Relaxed structures from a DFT study of Zn on Ga's site at the intrinsic stacking fault on (111) in GaN (F-43m)

They can include metastable forms and reference structures, such as a clean host or a free molecule. Learned potentials proposed many of the starting structures, and made any amorphous part.

A guest at one site (Ga95N96Zn, charge -1), relaxed in r2SCAN:
192
Lattice="9.543 -5.5097 0 0 11.0193 0 0 0 20.7713" pbc="T T T"
Ga 4.772 -2.755 0
Ga 7.953 -2.755 0.001
Ga 0 0 0
Ga 3.181 0 0
Ga 6.362 0 0
Ga 1.591 2.755 0
Ga 4.771 2.754 0.001
Ga 7.953 2.755 0
Ga 0 5.51 0
Ga 3.181 5.51 0
Ga 6.362 5.509 0
Ga 1.591 8.265 0.001
N 4.771 -2.755 1.948
N 7.953 -2.755 1.948
N 0 0 1.948
N 3.181 0 1.948
N 6.362 0 1.948
N 1.591 2.755 1.948
N 4.772 2.755 1.948
N 7.953 2.755 1.948
N 0 5.509 1.948
N 3.182 5.509 1.948
N 6.362 5.51 1.948
N 1.591 8.264 1.948
Ga 6.362 -3.673 2.6
Ga 1.591 -0.918 2.6
Ga 4.772 -0.918 2.6
Ga 7.952 -0.918 2.6
Ga 0.001 1.836 2.6
Ga 3.181 1.836 2.6
Ga 6.363 1.837 2.6
Ga 1.591 4.591 2.6
Ga 4.772 4.591 2.6
Ga 7.953 4.591 2.6
Ga 0.001 7.346 2.6
Ga 3.181 7.346 2.6
N 6.361 -3.672 4.543
N 1.591 -0.918 4.543
N 4.771 -0.918 4.544
N 7.951 -0.918 4.543
N 0.001 1.836 4.543
N 3.181 1.836 4.543
N 6.364 1.838 4.543
N 1.591 4.591 4.544
N 4.773 4.592 4.543
N 7.953 4.591 4.544
N 0.001 7.344 4.543
N 3.181 7.344 4.543
Ga 7.953 -4.59 5.199
Ga 6.361 -1.836 5.201
Ga 1.591 0.918 5.206
Ga 4.772 0.919 5.199
Ga 7.953 0.918 5.2
Ga -0.001 3.672 5.199
Ga 3.182 3.672 5.199
Ga 6.363 3.674 5.201
Ga 1.591 6.427 5.201
Ga 4.772 6.428 5.2
Ga 0.001 9.182 5.199
Ga 3.18 9.182 5.199
N 7.949 -4.588 7.136
N 6.36 -1.835 7.144
N 9.539 -1.835 7.136
N 1.591 0.918 7.141
N 4.775 0.921 7.136
N 7.953 0.918 7.142
N 3.186 3.675 7.136
N 6.364 3.674 7.144
N 1.591 6.425 7.144
N 4.772 6.428 7.142
N 0.001 9.178 7.136
N 3.18 9.178 7.136
Ga 4.769 -2.754 7.801
Ga 7.954 -2.756 7.798
Ga 3.182 -0.001 7.812
Ga 6.36 0.002 7.801
Ga 1.591 2.756 7.812
Ga 4.77 2.754 7.799
Ga 7.956 2.756 7.801
Ga -0.001 5.507 7.801
Ga 3.182 5.506 7.801
Ga 6.364 5.512 7.801
Ga 1.591 8.266 7.798
Ga -0.001 11.019 7.812
N 7.953 -2.755 9.742
N 3.24 -0.034 9.718
N 6.374 -0.001 9.744
N 9.538 0.011 9.744
N 7.946 2.745 9.744
N 1.591 2.822 9.719
N 4.771 2.755 9.742
N 3.186 5.52 9.744
N 6.35 5.508 9.744
N 9.485 5.476 9.718
N 1.591 8.265 9.742
N 4.779 8.255 9.744
Ga 3.185 -1.822 10.381
Ga 6.365 -1.838 10.383
Zn 1.591 0.918 10.395
Ga 4.761 0.908 10.381
Ga 7.953 0.918 10.389
Ga 0.015 3.669 10.381
Ga 3.167 3.668 10.381
Ga 6.36 3.672 10.383
Ga 9.54 3.688 10.381
Ga 1.591 6.43 10.383
Ga 4.772 6.428 10.389
Ga 7.964 6.417 10.381
N 3.184 -1.838 12.338
N 6.363 -1.837 12.337
N 4.774 0.917 12.338
N 7.953 0.918 12.342
N 0.001 3.676 12.339
N 3.181 3.675 12.339
N 6.361 3.672 12.337
N 9.541 3.672 12.338
N 1.591 6.429 12.337
N 4.772 6.428 12.342
N 7.951 6.426 12.338
N 1.591 0.918 12.412
Ga 4.77 -2.753 12.975
Ga 7.957 -2.757 12.971
Ga 0.013 0.007 12.976
Ga 3.169 0.007 12.976
Ga 6.36 0 12.975
Ga 1.591 2.74 12.977
Ga 4.768 2.752 12.971
Ga 7.954 2.757 12.975
Ga 0.001 5.507 12.975
Ga 3.18 5.507 12.975
Ga 6.365 5.51 12.975
Ga 1.591 8.269 12.971
N 4.774 -2.756 14.933
N 7.954 -2.756 14.931
N 3.189 -0.005 14.945
N 6.364 -0.002 14.933
N 1.591 2.764 14.946
N 4.77 2.754 14.931
N 7.95 2.754 14.933
N 0.001 5.512 14.933
N 3.181 5.512 14.933
N 6.36 5.508 14.933
N 9.535 5.505 14.945
N 1.591 8.266 14.931
Ga 6.364 -3.674 15.572
Ga 1.591 -0.915 15.573
Ga 4.774 -0.92 15.577
Ga 7.955 -0.92 15.572
Ga 0.003 1.835 15.573
Ga 3.178 1.835 15.573
Ga 6.36 1.835 15.572
Ga 1.591 4.594 15.577
Ga 4.77 4.59 15.572
Ga 7.951 4.59 15.577
Ga 0 7.349 15.572
Ga 3.181 7.348 15.572
N 6.363 -3.674 17.528
N 1.591 -0.919 17.531
N 4.775 -0.92 17.533
N 7.954 -0.919 17.528
N 0 1.837 17.531
N 3.182 1.837 17.531
N 6.361 1.836 17.528
N 1.591 4.595 17.533
N 4.771 4.591 17.528
N 7.95 4.589 17.533
N 0 7.347 17.528
N 3.182 7.347 17.528
Ga 7.953 -4.592 18.172
Ga 3.182 -1.836 18.172
Ga 6.364 -1.838 18.173
Ga 1.591 0.918 18.172
Ga 4.771 0.917 18.172
Ga 7.953 0.918 18.171
Ga 0.001 3.673 18.172
Ga 3.18 3.673 18.172
Ga 6.36 3.672 18.173
Ga 1.591 6.43 18.173
Ga 4.772 6.428 18.171
Ga 0 9.183 18.172
N 7.953 -4.592 20.124
N 3.181 -1.837 20.124
N 6.363 -1.837 20.125
N 1.591 0.918 20.124
N 4.772 0.918 20.124
N 7.953 0.918 20.123
N 0 3.673 20.124
N 3.181 3.673 20.124
N 6.361 3.672 20.125
N 1.591 6.429 20.125
N 4.772 6.428 20.123
N 0 9.183 20.124

A guest at one site (Ga95N96Zn, charge -1), relaxed in r2SCAN:
192
Lattice="9.543 -5.5097 0 0 11.0193 0 0 0 20.7713" pbc="T T T"
Ga 4.771 -2.754 0.002
Ga 7.953 -2.755 0.003
Ga 0 0 0.004
Ga 3.181 0 0.003
Ga 6.362 0 0.005
Ga 1.591 2.754 0.003
Ga 4.773 2.755 0.002
Ga 7.953 2.755 0.003
Ga 0 5.508 0.002
Ga 3.181 5.51 0.005
Ga 6.363 5.509 0.003
Ga 1.591 8.265 0.003
N 4.769 -2.753 1.946
N 7.953 -2.755 1.947
N 0 0 1.947
N 3.181 0 1.947
N 1.591 2.754 1.947
N 4.775 2.757 1.946
N 7.953 2.755 1.947
N 0 5.506 1.946
N 6.363 5.51 1.947
N 1.59 8.265 1.947
N 6.362 0 1.95
N 3.181 5.51 1.95
Ga 6.36 -3.672 2.6
Ga 1.59 -0.918 2.606
Ga 4.77 -0.918 2.605
Ga 7.953 -0.92 2.605
Ga 0 1.835 2.607
Ga 3.184 1.838 2.601
Ga 6.364 1.838 2.605
Ga 1.591 4.589 2.605
Ga 4.774 4.592 2.605
Ga 7.954 4.592 2.607
Ga 0 7.343 2.6
Ga 3.18 7.347 2.605
N 6.355 -3.669 4.535
N 1.59 -0.918 4.544
N 4.77 -0.916 4.548
N 7.952 -0.921 4.548
N 0 1.835 4.544
N 3.189 1.841 4.535
N 6.365 1.837 4.548
N 1.592 4.588 4.548
N 4.774 4.593 4.548
N 7.954 4.592 4.544
N 0 7.337 4.535
N 3.178 7.347 4.548
Ga 7.95 -4.59 5.214
Ga 3.175 -1.833 5.204
Ga 6.36 -1.839 5.202
Ga 1.594 0.92 5.215
Ga 4.771 0.922 5.202
Ga 7.956 0.917 5.202
Ga 0 3.666 5.204
Ga 3.184 3.671 5.202
Ga 6.368 3.676 5.204
Ga 1.587 6.427 5.202
Ga 4.772 6.431 5.202
Ga 0 9.179 5.215
N 7.896 -4.559 7.122
N 3.18 -1.836 7.148
N 6.354 -1.828 7.147
N 4.784 0.921 7.147
N 7.949 0.907 7.147
N 1.647 0.951 7.122
N 0 3.672 7.148
N 3.19 3.682 7.147
N 6.364 3.674 7.148
N 1.594 6.416 7.147
N 4.76 6.431 7.147
N 0 9.117 7.122
Ga 4.768 -2.753 7.791
Ga 7.949 -2.77 7.787
Zn 0 0 7.793
Ga 3.17 0.011 7.787
Ga 6.362 0 7.794
Ga 1.595 2.74 7.787
Ga 4.775 2.757 7.791
Ga 7.968 2.759 7.787
Ga 0 5.506 7.791
Ga 3.181 5.51 7.794
Ga 6.373 5.521 7.787
Ga 1.576 8.268 7.787
N 4.771 -2.754 9.744
N 7.951 -2.754 9.744
N 3.184 0.001 9.744
N 6.362 0 9.746
N 1.593 2.756 9.744
N 4.773 2.755 9.745
N 7.953 2.752 9.744
N 0 5.509 9.744
N 3.181 5.51 9.746
N 6.36 5.511 9.744
N 1.591 8.262 9.744
N 0.001 0 9.815
Ga 7.966 -4.599 10.382
Ga 3.177 -1.834 10.38
Ga 6.364 -1.839 10.383
Ga 1.578 0.911 10.382
Ga 4.77 0.917 10.383
Ga 7.954 0.921 10.383
Ga 0 3.668 10.38
Ga 3.18 3.671 10.383
Ga 6.367 3.676 10.38
Ga 1.59 6.43 10.383
Ga 4.774 6.427 10.383
Ga 0 9.197 10.382
N 7.945 -4.587 12.349
N 3.181 -1.836 12.338
N 6.361 -1.836 12.338
N 1.599 0.923 12.349
N 4.774 0.919 12.338
N 7.953 0.916 12.338
N 0.001 3.672 12.338
N 3.183 3.674 12.338
N 6.363 3.673 12.338
N 1.591 6.426 12.338
N 4.77 6.428 12.338
N 0 9.174 12.349
Ga 4.771 -2.754 12.975
Ga 7.952 -2.756 12.977
Ga 0.001 0 12.964
Ga 3.182 0.001 12.977
Ga 6.363 0 12.976
Ga 1.592 2.754 12.977
Ga 4.773 2.755 12.975
Ga 7.954 2.754 12.977
Ga 0.001 5.508 12.975
Ga 3.182 5.51 12.976
Ga 6.362 5.511 12.977
Ga 1.59 8.264 12.977
N 4.773 -2.755 14.931
N 7.953 -2.753 14.934
N 0 0 14.928
N 3.183 -0.001 14.934
N 6.362 0 14.931
N 1.591 2.757 14.934
N 4.771 2.754 14.931
N 7.951 2.754 14.934
N 0 5.51 14.931
N 3.181 5.509 14.931
N 6.361 5.509 14.934
N 1.593 8.263 14.934
Ga 6.363 -3.674 15.575
Ga 1.59 -0.918 15.573
Ga 4.773 -0.919 15.576
Ga 7.953 -0.918 15.576
Ga 0.001 1.835 15.573
Ga 3.181 1.836 15.575
Ga 6.362 1.836 15.576
Ga 1.591 4.592 15.576
Ga 4.771 4.591 15.576
Ga 7.954 4.592 15.573
Ga 0.001 7.347 15.575
Ga 3.182 7.346 15.576
N 6.362 -3.673 17.527
N 1.591 -0.918 17.526
N 4.772 -0.919 17.528
N 7.953 -0.918 17.528
N 0 1.836 17.526
N 3.182 1.836 17.527
N 6.362 1.836 17.528
N 1.591 4.592 17.528
N 4.771 4.591 17.528
N 7.953 4.591 17.526
N 0 7.346 17.527
N 3.182 7.346 17.528
Ga 7.953 -4.592 18.174
Ga 3.181 -1.836 18.174
Ga 6.363 -1.837 18.175
Ga 1.591 0.918 18.174
Ga 4.772 0.918 18.175
Ga 7.953 0.918 18.175
Ga 0 3.672 18.174
Ga 3.181 3.673 18.175
Ga 6.363 3.673 18.174
Ga 1.591 6.428 18.175
Ga 4.772 6.428 18.175
Ga 0 9.183 18.174
N 7.953 -4.592 20.122
N 3.181 -1.836 20.121
N 6.362 -1.836 20.123
N 1.591 0.918 20.122
N 4.772 0.918 20.123
N 7.953 0.918 20.123
N 0 3.672 20.121
N 3.182 3.673 20.123
N 6.363 3.673 20.121
N 1.591 6.428 20.123
N 4.772 6.428 20.123
N 0 9.183 20.122

A guest at one site (Ga95N96Zn, charge -1), relaxed in r2SCAN:
192
Lattice="9.543 -5.5097 0 0 11.0193 0 0 0 20.7713" pbc="T T T"
Ga 4.774 -2.756 -0.001
Ga 7.954 -2.755 -0.001
Ga 0.001 0 -0.001
Ga 3.181 -0.001 -0.001
Ga 1.59 2.755 -0.001
Ga 4.77 2.753 -0.001
Ga 7.953 2.755 -0.001
Ga 0.001 5.512 -0.001
Ga 6.363 5.509 -0.001
Ga 1.592 8.265 -0.001
N 6.362 0 1.948
N 3.181 5.509 1.948
N 4.773 -2.756 1.951
N 7.953 -2.755 1.95
N 0 0 1.951
N 3.182 0 1.951
N 1.591 2.755 1.951
N 4.771 2.754 1.951
N 7.953 2.754 1.95
N 0 5.511 1.951
N 6.362 5.509 1.95
N 1.591 8.264 1.95
Ga 6.363 -3.674 2.598
Ga 1.591 -0.918 2.598
Ga 4.772 -0.919 2.597
Ga 7.953 -0.918 2.597
Ga 0.001 1.836 2.598
Ga 3.181 1.836 2.598
Ga 6.362 1.836 2.597
Ga 1.591 4.592 2.597
Ga 4.772 4.591 2.597
Ga 7.953 4.591 2.598
Ga 0.001 7.347 2.598
Ga 3.182 7.346 2.597
N 6.363 -3.673 4.546
N 1.591 -0.919 4.545
N 4.772 -0.918 4.544
N 7.953 -0.918 4.544
N 0 1.836 4.545
N 3.181 1.836 4.546
N 6.362 1.836 4.544
N 1.591 4.591 4.544
N 4.772 4.591 4.544
N 7.953 4.591 4.545
N 0 7.346 4.546
N 3.181 7.346 4.544
Ga 7.953 -4.592 5.198
Ga 3.182 -1.837 5.196
Ga 6.362 -1.837 5.197
Ga 1.59 0.918 5.198
Ga 4.772 0.918 5.197
Ga 7.953 0.918 5.197
Ga 0 3.673 5.196
Ga 3.182 3.673 5.197
Ga 6.362 3.673 5.196
Ga 1.591 6.427 5.197
Ga 4.772 6.428 5.197
Ga 0 9.183 5.198
N 7.953 -4.592 7.14
N 3.183 -1.837 7.138
N 6.362 -1.836 7.14
N 1.591 0.918 7.14
N 4.773 0.918 7.14
N 7.953 0.917 7.14
N 0 3.674 7.138
N 3.182 3.673 7.14
N 6.361 3.672 7.138
N 1.591 6.427 7.14
N 4.771 6.428 7.14
N 0 9.183 7.14
Ga 4.772 -2.755 7.799
Ga 7.953 -2.755 7.797
Ga 0 0 7.805
Ga 3.181 -0.001 7.797
Ga 6.362 0 7.799
Ga 1.59 2.755 7.797
Ga 4.772 2.755 7.799
Ga 7.952 2.755 7.797
Ga 0 5.51 7.799
Ga 3.181 5.509 7.798
Ga 6.362 5.509 7.797
Ga 1.591 8.264 7.797
N 4.774 -2.756 9.74
N 7.954 -2.75 9.732
N 0.001 0 9.739
N 3.185 -0.003 9.732
N 6.363 0 9.739
N 1.59 2.759 9.732
N 4.77 2.753 9.74
N 7.949 2.753 9.732
N 0.001 5.512 9.74
N 3.182 5.51 9.738
N 6.359 5.506 9.732
N 1.596 8.263 9.732
Ga 7.952 -4.591 10.407
Ga 3.18 -1.836 10.393
Ga 6.366 -1.838 10.395
Ga 1.593 0.919 10.407
Ga 4.77 0.916 10.395
Ga 7.952 0.921 10.395
Ga 0.001 3.671 10.392
Ga 3.179 3.672 10.395
Ga 6.364 3.673 10.392
Ga 1.592 6.431 10.395
Ga 4.774 6.425 10.395
Ga 0.001 9.181 10.407
N 7.896 -4.559 12.313
N 3.182 -1.837 12.336
N 6.356 -1.828 12.338
N 4.783 0.919 12.338
N 7.948 0.908 12.338
N 1.649 0.951 12.314
N 0.001 3.673 12.336
N 3.188 3.682 12.338
N 6.362 3.672 12.336
N 1.596 6.417 12.338
N 4.761 6.428 12.338
N 0.001 9.116 12.314
Ga 4.771 -2.755 12.976
Ga 7.951 -2.77 12.974
Zn 0.001 0 12.991
Ga 3.171 0.009 12.974
Ga 6.363 0 12.982
Ga 1.594 2.74 12.974
Ga 4.774 2.755 12.976
Ga 7.967 2.76 12.974
Ga 0.001 5.508 12.976
Ga 3.182 5.509 12.982
Ga 6.375 5.518 12.974
Ga 1.578 8.269 12.974
N 4.774 -2.756 14.932
N 7.955 -2.752 14.934
N 3.184 -0.003 14.934
N 6.363 0 14.937
N 1.59 2.757 14.934
N 4.771 2.753 14.932
N 7.95 2.754 14.934
N 0.001 5.511 14.932
N 3.182 5.509 14.937
N 6.361 5.507 14.934
N 1.594 8.264 14.934
N 0.001 0 15.01
Ga 6.368 -3.676 15.57
Ga 1.579 -0.911 15.575
Ga 4.77 -0.919 15.573
Ga 7.955 -0.921 15.573
Ga 0.001 1.822 15.575
Ga 3.177 1.833 15.57
Ga 6.364 1.839 15.573
Ga 1.59 4.589 15.573
Ga 4.775 4.591 15.573
Ga 7.966 4.598 15.575
Ga 3.181 7.348 15.573
Ga 0.001 7.352 15.57
N 6.364 -3.674 17.529
N 1.599 -0.923 17.544
N 4.774 -0.921 17.531
N 7.954 -0.916 17.53
N 0.001 1.846 17.544
N 3.18 1.835 17.529
N 6.36 1.836 17.531
N 1.59 4.594 17.53
N 4.77 4.589 17.53
N 7.945 4.586 17.544
N 0.001 7.348 17.529
N 3.184 7.345 17.531
Ga 7.957 -4.594 18.171
Ga 3.184 -1.838 18.175
Ga 6.365 -1.838 18.169
Ga 1.588 0.916 18.171
Ga 4.77 0.917 18.169
Ga 7.953 0.92 18.169
Ga 0.001 3.675 18.175
Ga 3.18 3.672 18.169
Ga 6.36 3.672 18.175
Ga 1.591 6.43 18.169
Ga 4.774 6.426 18.169
Ga 0.001 9.186 18.171
N 7.953 -4.591 20.129
N 3.185 -1.839 20.13
N 6.364 -1.837 20.125
N 1.592 0.918 20.129
N 4.771 0.917 20.125
N 7.953 0.919 20.125
N 0.001 3.677 20.13
N 3.18 3.673 20.125
N 6.359 3.671 20.13
N 1.591 6.429 20.125
N 4.773 6.427 20.125
N 0.001 9.182 20.129
Ga 6.363 0 20.768
Ga 3.182 5.509 20.768

A guest at one site (Ga95N96Zn, charge -1), relaxed in r2SCAN:
192
Lattice="9.543 -5.5097 0 0 11.0193 0 0 0 20.7713" pbc="T T T"
Ga 4.77 -2.753 0.007
Ga 7.95 -2.753 0.003
Ga 0.001 0.001 0.009
Ga 3.18 0.001 0.009
Ga 6.36 0.001 0.007
Ga 1.591 2.754 0.009
Ga 4.774 2.757 0.003
Ga 7.954 2.757 0.007
Ga 0 5.508 0.007
Ga 3.181 5.508 0.007
Ga 6.364 5.511 0.007
Ga 1.591 8.262 0.003
N 7.945 -2.75 1.938
N 0.001 0.001 1.947
N 3.18 0.001 1.947
N 1.591 2.754 1.947
N 4.779 2.76 1.938
N 1.591 8.256 1.938
N 4.769 -2.753 1.95
N 6.36 0.003 1.95
N 7.956 2.756 1.95
N -0.001 5.507 1.95
N 3.182 5.507 1.95
N 6.364 5.512 1.95
Ga 6.363 -3.669 2.605
Ga 9.54 -3.671 2.617
Ga 4.766 -0.914 2.607
Ga 7.95 -0.92 2.605
Ga 3.184 1.839 2.617
Ga 6.362 1.841 2.605
Ga 1.591 4.585 2.606
Ga 4.775 4.59 2.605
Ga 7.959 4.595 2.606
Ga 0.004 7.346 2.605
Ga 3.178 7.346 2.605
Ga 1.591 10.098 2.617
N 9.487 -3.64 4.526
N 3.237 1.869 4.526
N 1.591 10.037 4.526
N 4.771 -0.917 4.551
N 7.945 -0.909 4.55
N 6.373 1.84 4.55
N 9.54 1.826 4.55
N 1.591 4.591 4.551
N 4.779 4.601 4.55
N 7.953 4.592 4.551
N 3.184 7.336 4.55
N 6.351 7.349 4.55
Ga 7.964 -4.58 5.188
Ga 9.54 -1.851 5.188
Ga 6.359 -1.834 5.193
Zn 1.591 0.919 5.196
Ga 4.761 0.929 5.188
Ga 7.953 0.919 5.195
Ga 3.185 3.659 5.188
Ga 6.365 3.675 5.193
Ga 1.591 6.425 5.193
Ga 4.772 6.428 5.195
Ga 0.015 9.188 5.188
Ga 3.167 9.188 5.188
N 3.184 -1.837 7.148
N 6.363 -1.837 7.148
N 4.774 0.917 7.148
N 0 3.676 7.148
N 3.181 3.676 7.148
N 6.361 3.673 7.148
N 9.541 3.673 7.148
N 1.591 6.43 7.148
N 7.951 6.427 7.148
N 1.591 0.919 7.221
N 7.953 0.919 7.15
N 4.772 6.428 7.15
Ga 4.77 -2.752 7.789
Ga 7.957 -2.757 7.787
Ga 0.013 0.008 7.788
Ga 3.169 0.008 7.788
Ga 6.359 0.001 7.789
Ga 1.591 2.741 7.788
Ga 4.767 2.753 7.787
Ga 7.955 2.758 7.788
Ga 0.001 5.508 7.789
Ga 3.18 5.507 7.789
Ga 6.365 5.511 7.788
Ga 1.591 8.27 7.787
N 4.773 -2.755 9.744
N 7.953 -2.754 9.744
N 6.364 0 9.744
N 4.771 2.755 9.744
N 7.951 2.754 9.744
N 0 5.512 9.744
N 3.181 5.512 9.744
N 6.361 5.51 9.744
N 1.591 8.266 9.744
N 3.189 -0.004 9.755
N 1.591 2.765 9.755
N 9.535 5.506 9.755
Ga 7.952 -4.592 10.385
Ga 3.182 -1.836 10.385
Ga 6.363 -1.836 10.383
Ga 1.591 0.919 10.372
Ga 4.772 0.918 10.385
Ga 7.953 0.919 10.383
Ga 0.001 3.675 10.385
Ga 3.18 3.675 10.385
Ga 6.361 3.673 10.383
Ga 9.542 3.674 10.385
Ga 1.591 6.43 10.383
Ga 4.772 6.429 10.383
N 7.951 -4.59 12.339
N 6.362 -1.836 12.337
N 9.541 -1.835 12.339
N 1.591 0.919 12.333
N 4.773 0.92 12.339
N 7.953 0.919 12.337
N 3.183 3.675 12.339
N 6.363 3.674 12.337
N 1.591 6.428 12.337
N 4.772 6.429 12.337
N 0 9.181 12.339
N 3.181 9.181 12.339
Ga 4.772 -2.755 12.978
Ga 7.952 -2.754 12.979
Ga 0.001 0.001 12.974
Ga 3.18 0.001 12.974
Ga 6.362 0.001 12.978
Ga 1.591 2.754 12.974
Ga 4.772 2.756 12.979
Ga 7.953 2.755 12.978
Ga 0 5.51 12.978
Ga 3.181 5.51 12.978
Ga 6.362 5.51 12.978
Ga 1.591 8.264 12.979
N 4.772 -2.755 14.93
N 7.952 -2.754 14.931
N 0 0.001 14.928
N 3.181 0.001 14.928
N 6.363 0.001 14.93
N 1.591 2.755 14.928
N 4.772 2.756 14.931
N 7.952 2.755 14.93
N 0 5.511 14.93
N 3.181 5.511 14.93
N 6.362 5.51 14.93
N 1.591 8.265 14.931
Ga 6.362 -3.673 15.578
Ga 1.591 -0.917 15.576
Ga 4.771 -0.917 15.576
Ga 7.953 -0.917 15.578
Ga 0.001 1.837 15.576
Ga 3.181 1.837 15.576
Ga 6.362 1.837 15.578
Ga 1.591 4.591 15.576
Ga 4.772 4.592 15.578
Ga 7.953 4.592 15.576
Ga 0 7.347 15.578
Ga 3.181 7.347 15.578
N 6.362 -3.672 17.526
N 1.591 -0.918 17.525
N 4.771 -0.917 17.524
N 7.952 -0.917 17.526
N 0 1.837 17.525
N 3.181 1.837 17.525
N 6.363 1.837 17.526
N 1.591 4.591 17.524
N 4.772 4.592 17.526
N 7.953 4.592 17.524
N 0 7.346 17.526
N 3.181 7.346 17.526
Ga 7.953 -4.591 18.177
Ga 3.181 -1.835 18.177
Ga 6.361 -1.835 18.177
Ga 1.591 0.919 18.178
Ga 4.771 0.919 18.177
Ga 7.953 0.919 18.179
Ga 0 3.673 18.177
Ga 3.181 3.673 18.177
Ga 6.364 3.675 18.177
Ga 1.591 6.427 18.177
Ga 4.772 6.429 18.179
Ga 0 9.184 18.177
N 7.953 -4.59 20.121
N 3.181 -1.836 20.121
N 6.359 -1.834 20.12
N 1.591 0.919 20.121
N 4.771 0.919 20.121
N 7.953 0.919 20.125
N 0 3.673 20.121
N 3.181 3.673 20.121
N 6.365 3.676 20.12
N 1.591 6.425 20.12
N 4.772 6.429 20.125
N 0.001 9.184 20.121
